Relaxed structures: Fm-3m Cu(111) on Pnma Ni2Ge(101)

12 cells of Cu(111) on 2 of Ni2Ge(101), with [01-1] along [010]; the film is strained by +0.3% and +0.0% in the plane and +0.0% along its normal. The learned potential PET-MAD placed the film on the substrate, for up to three pairs of terminations. DFT then relaxed up to 6 Å on each side of the interface, with the rest of the substrate held and the rest of the film rigid, and the same atoms of each slab alone.

The interface (Cu72Ge24Ni48), relaxed in r2SCAN+rVV10:
144
Lattice="7.5734 0 0 0 8.7691 0 0 0 38.4" pbc="T T F"
Ge 0.951 3.148 7.554
Ge 4.737 3.148 7.554
Ni 2.843 1.459 7.96
Ni 6.63 1.459 7.96
Ge 0.952 0.029 8.096
Ge 4.738 0.029 8.096
Ni 2.845 7.533 8.238
Ni 6.632 7.533 8.238
Ni 0.95 5.469 8.293
Ni 4.736 5.469 8.293
Ni 2.843 3.754 8.773
Ni 6.63 3.754 8.773
Ni 0.947 1.962 9.651
Ni 4.734 1.962 9.651
Ge 2.842 5.837 9.782
Ge 6.628 5.837 9.782
Ni 0.949 7.261 10.025
Ni 4.736 7.261 10.025
Ni 2.839 0.321 10.192
Ni 6.626 0.321 10.192
Ni 0.949 4.425 10.584
Ni 4.736 4.425 10.584
Ge 2.841 2.69 10.845
Ge 6.627 2.69 10.845
Ge 0.946 0.185 11.617
Ge 4.733 0.185 11.617
Ni 2.84 7.178 11.873
Ni 6.627 7.178 11.873
Ni 0.947 2.552 12.312
Ni 4.733 2.552 12.312
Ni 2.841 4.521 12.336
Ni 6.628 4.521 12.336
Ge 0.948 5.883 12.532
Ge 4.735 5.883 12.532
Ni 2.84 0.84 12.819
Ni 6.627 0.84 12.819
Ni 0.947 7.904 13.744
Ni 4.733 7.904 13.744
Ge 2.838 2.872 14.04
Ge 6.629 2.876 14.039
Ni 0.946 4.259 14.236
Ni 4.733 4.25 14.255
Ni 2.85 6.209 14.275
Ni 6.618 6.211 14.273
Ni 0.942 1.623 14.75
Ni 4.739 1.601 14.735
Ge 2.846 8.598 14.955
Ge 6.624 8.595 14.962
Ge 0.945 6.079 15.686
Ge 4.736 6.071 15.713
Ni 2.822 4.219 16.036
Ni 6.639 4.234 16.039
Ni 0.961 8.452 16.387
Ni 4.725 8.452 16.439
Ni 2.841 1.557 16.536
Ni 6.628 1.524 16.559
Ge 4.737 2.869 16.84
Ge 0.944 2.854 16.923
Ni 2.838 6.76 16.871
Ni 6.63 6.798 16.864
Ni 0.956 5.003 17.712
Ni 4.704 4.959 17.726
Ge 2.898 8.714 18.242
Ge 6.565 8.723 18.326
Ni 2.833 3.237 18.506
Ni 6.628 3.233 18.465
Ni 0.951 1.19 18.551
Ni 4.73 1.35 18.599
Ni 0.94 7.365 18.632
Ni 4.741 7.248 18.698
Ge 2.811 5.606 18.911
Ge 6.634 5.566 18.851
Cu 4.856 4.307 20.361
Cu 3.584 2.129 20.632
Cu 6.141 2.11 20.591
Cu 2.306 8.716 20.624
Cu 1.091 2.195 20.685
Cu 7.38 4.287 20.739
Cu 4.864 8.742 20.694
Cu 7.447 8.72 20.651
Cu 2.361 4.277 20.815
Cu 1.092 6.458 20.825
Cu 3.637 6.575 20.877
Cu 6.117 6.607 20.856
Cu 1.088 0.682 22.725
Cu 3.603 0.686 22.718
Cu 6.142 0.693 22.715
Cu 4.873 2.884 22.651
Cu 7.389 2.855 22.739
Cu 6.115 5.052 22.745
Cu 2.352 2.845 22.771
Cu 1.077 5.043 22.812
Cu 3.632 5.05 22.78
Cu 2.339 7.278 22.81
Cu 4.875 7.301 22.828
Cu 7.409 7.279 22.803
Cu 2.345 1.382 24.802
Cu 4.872 1.395 24.776
Cu 7.402 1.388 24.794
Cu 1.085 3.566 24.808
Cu 3.616 3.571 24.789
Cu 6.131 3.575 24.777
Cu 2.353 5.769 24.819
Cu 4.877 5.774 24.815
Cu 7.386 5.771 24.814
Cu 1.084 7.975 24.822
Cu 3.614 7.979 24.824
Cu 6.136 7.982 24.822
Cu 1.086 2.135 26.848
Cu 3.611 2.135 26.848
Cu 6.135 2.135 26.848
Cu 2.349 4.327 26.848
Cu 4.873 4.327 26.848
Cu 7.398 4.327 26.848
Cu 1.086 6.52 26.848
Cu 3.611 6.52 26.848
Cu 6.135 6.52 26.848
Cu 2.349 8.712 26.848
Cu 4.873 8.712 26.848
Cu 7.398 8.712 26.848
Cu 1.082 0.67 28.879
Cu 3.607 0.67 28.879
Cu 6.131 0.67 28.879
Cu 2.344 2.862 28.879
Cu 4.869 2.862 28.879
Cu 7.393 2.862 28.879
Cu 1.082 5.055 28.879
Cu 3.607 5.055 28.879
Cu 6.131 5.055 28.879
Cu 2.344 7.247 28.879
Cu 4.869 7.247 28.879
Cu 7.393 7.247 28.879
Cu 2.346 1.404 30.904
Cu 4.87 1.404 30.904
Cu 7.394 1.404 30.904
Cu 1.083 3.597 30.904
Cu 3.608 3.597 30.904
Cu 6.132 3.597 30.904
Cu 2.346 5.789 30.904
Cu 4.87 5.789 30.904
Cu 7.394 5.789 30.904
Cu 1.083 7.981 30.904
Cu 3.608 7.981 30.904
Cu 6.132 7.981 30.904

The strained slab of Fm-3m Cu(111) alone (Cu72), relaxed in r2SCAN+rVV10:
72
Lattice="7.5734 0 0 0 8.7691 0 0 0 24" pbc="T T F"
Cu 1.087 2.142 6.9
Cu 3.611 2.142 6.9
Cu 6.136 2.142 6.9
Cu 2.349 4.334 6.9
Cu 4.873 4.334 6.9
Cu 7.398 4.334 6.9
Cu 1.087 6.526 6.9
Cu 3.611 6.526 6.9
Cu 6.136 6.526 6.9
Cu 2.349 8.718 6.9
Cu 4.873 8.718 6.9
Cu 7.398 8.718 6.9
Cu 1.087 0.676 8.927
Cu 3.611 0.676 8.927
Cu 6.136 0.676 8.927
Cu 2.349 2.868 8.927
Cu 4.874 2.868 8.927
Cu 7.398 2.868 8.927
Cu 1.087 5.06 8.927
Cu 3.611 5.06 8.927
Cu 6.136 5.06 8.927
Cu 2.349 7.252 8.927
Cu 4.874 7.252 8.927
Cu 7.398 7.252 8.927
Cu 2.349 1.38 10.974
Cu 4.874 1.38 10.974
Cu 7.398 1.38 10.974
Cu 1.087 3.572 10.974
Cu 3.612 3.572 10.974
Cu 6.136 3.572 10.974
Cu 2.349 5.764 10.974
Cu 4.874 5.764 10.974
Cu 7.398 5.764 10.974
Cu 1.087 7.957 10.974
Cu 3.612 7.957 10.974
Cu 6.136 7.957 10.974
Cu 1.088 2.14 13.013
Cu 3.612 2.14 13.013
Cu 6.137 2.14 13.013
Cu 2.35 4.332 13.013
Cu 4.875 4.332 13.013
Cu 7.399 4.332 13.013
Cu 1.088 6.525 13.013
Cu 3.612 6.525 13.013
Cu 6.137 6.525 13.013
Cu 2.35 8.717 13.013
Cu 4.875 8.717 13.013
Cu 7.399 8.717 13.013
Cu 1.084 0.675 15.044
Cu 3.608 0.675 15.044
Cu 6.133 0.675 15.044
Cu 2.346 2.867 15.044
Cu 4.871 2.867 15.044
Cu 7.395 2.867 15.044
Cu 1.084 5.06 15.044
Cu 3.608 5.06 15.044
Cu 6.133 5.06 15.044
Cu 2.346 7.252 15.044
Cu 4.871 7.252 15.044
Cu 7.395 7.252 15.044
Cu 2.347 1.409 17.069
Cu 4.872 1.409 17.069
Cu 7.396 1.409 17.069
Cu 1.085 3.602 17.069
Cu 3.609 3.602 17.069
Cu 6.134 3.602 17.069
Cu 2.347 5.794 17.069
Cu 4.872 5.794 17.069
Cu 7.396 5.794 17.069
Cu 1.085 7.986 17.069
Cu 3.609 7.986 17.069
Cu 6.134 7.986 17.069

The interface (Cu72Ge24Ni48), relaxed in r2SCAN+rVV10:
144
Lattice="7.5734 0 0 0 8.7691 0 0 0 36" pbc="T T F"
Ge 2.842 5.886 6.509
Ge 6.629 5.886 6.509
Ni 0.95 1.813 6.559
Ni 4.736 1.813 6.559
Ni 2.844 0.198 6.878
Ni 6.63 0.198 6.878
Ni 0.948 7.082 6.938
Ni 4.735 7.082 6.938
Ge 2.843 2.943 7.076
Ge 6.63 2.943 7.076
Ni 0.949 4.497 7.112
Ni 4.736 4.497 7.112
Ge 0.948 0.239 8.266
Ge 4.735 0.239 8.266
Ni 2.842 7.241 8.684
Ni 6.629 7.241 8.684
Ni 0.948 2.635 8.923
Ni 4.735 2.635 8.923
Ni 2.842 4.509 8.899
Ni 6.629 4.509 8.899
Ge 0.949 5.871 9.132
Ge 4.736 5.871 9.132
Ni 2.842 0.86 9.525
Ni 6.628 0.86 9.525
Ni 0.947 7.891 10.386
Ni 4.734 7.891 10.386
Ge 2.84 2.902 10.6
Ge 6.627 2.902 10.6
Ni 0.947 4.252 10.863
Ni 4.734 4.252 10.863
Ni 2.839 6.161 10.938
Ni 6.626 6.161 10.938
Ni 0.947 1.564 11.31
Ni 4.733 1.564 11.31
Ge 2.84 8.575 11.585
Ge 6.627 8.575 11.585
Ge 0.947 6.023 12.389
Ge 4.733 6.023 12.389
Ni 2.837 4.228 12.653
Ni 6.629 4.227 12.655
Ni 0.946 8.405 13.011
Ni 4.733 8.413 13.028
Ni 2.842 1.577 13.117
Ni 6.623 1.576 13.12
Ge 4.733 2.941 13.348
Ge 0.946 2.931 13.365
Ni 2.845 6.684 13.6
Ni 6.62 6.684 13.6
Ni 0.944 4.98 14.497
Ni 4.732 4.969 14.518
Ge 2.845 8.73 14.829
Ge 6.616 8.728 14.832
Ni 2.827 3.259 15.048
Ni 0.941 1.285 15.055
Ni 4.732 1.323 15.089
Ni 6.636 3.26 15.054
Ni 0.945 7.386 15.278
Ni 4.728 7.374 15.307
Ge 2.821 5.651 15.743
Ge 6.641 5.655 15.744
Ge 4.735 3.131 16.606
Ge 0.942 3.003 16.698
Ni 2.734 1.413 16.922
Ni 6.728 1.411 16.945
Ni 2.986 7.518 17.133
Ni 6.474 7.53 17.124
Ni 4.729 5.62 17.222
Ge 4.725 0.223 17.31
Ni 0.944 5.895 17.255
Ge 0.948 8.549 17.341
Ni 2.786 4.048 17.448
Ni 6.68 4.061 17.457
Cu 4.683 2.822 19.123
Cu 4.697 7.171 19.182
Cu 3.373 0.561 19.302
Cu 6.005 0.562 19.32
Cu 2.177 2.7 19.342
Cu 2.119 7.089 19.347
Cu 7.193 2.7 19.359
Cu 0.904 4.828 19.357
Cu 3.456 5.048 19.424
Cu 5.921 5.03 19.429
Cu 7.261 7.075 19.352
Cu 0.894 0.583 19.507
Cu 4.685 1.303 21.309
Cu 3.43 7.857 21.337
Cu 5.946 7.854 21.342
Cu 2.18 1.285 21.429
Cu 7.193 1.285 21.439
Cu 0.901 3.442 21.4
Cu 3.437 3.478 21.352
Cu 5.932 3.474 21.361
Cu 2.149 5.656 21.412
Cu 4.687 5.712 21.427
Cu 7.224 5.652 21.415
Cu 0.901 7.834 21.432
Cu 3.436 2.001 23.425
Cu 5.935 2 23.429
Cu 2.163 4.178 23.432
Cu 4.685 4.193 23.424
Cu 7.208 4.177 23.434
Cu 3.417 6.393 23.441
Cu 5.955 6.391 23.442
Cu 2.168 8.57 23.437
Cu 4.686 8.58 23.406
Cu 7.205 8.569 23.44
Cu 0.9 1.99 23.455
Cu 0.899 6.372 23.456
Cu 0.899 0.548 25.477
Cu 3.423 0.548 25.477
Cu 5.948 0.548 25.477
Cu 2.161 2.741 25.477
Cu 4.686 2.741 25.477
Cu 7.21 2.741 25.477
Cu 0.899 4.933 25.477
Cu 3.423 4.933 25.477
Cu 5.948 4.933 25.477
Cu 2.161 7.125 25.477
Cu 4.686 7.125 25.477
Cu 7.21 7.125 25.477
Cu 2.157 1.276 27.508
Cu 4.681 1.276 27.508
Cu 7.206 1.276 27.508
Cu 0.895 3.468 27.508
Cu 3.419 3.468 27.508
Cu 5.944 3.468 27.508
Cu 2.157 5.66 27.508
Cu 4.681 5.66 27.508
Cu 7.206 5.66 27.508
Cu 0.895 7.852 27.508
Cu 3.419 7.852 27.508
Cu 5.944 7.852 27.508
Cu 0.896 2.01 29.533
Cu 3.42 2.01 29.533
Cu 5.945 2.01 29.533
Cu 2.158 4.202 29.533
Cu 4.683 4.202 29.533
Cu 7.207 4.202 29.533
Cu 0.896 6.394 29.533
Cu 3.42 6.394 29.533
Cu 5.945 6.394 29.533
Cu 2.158 8.587 29.533
Cu 4.683 8.587 29.533
Cu 7.207 8.587 29.533
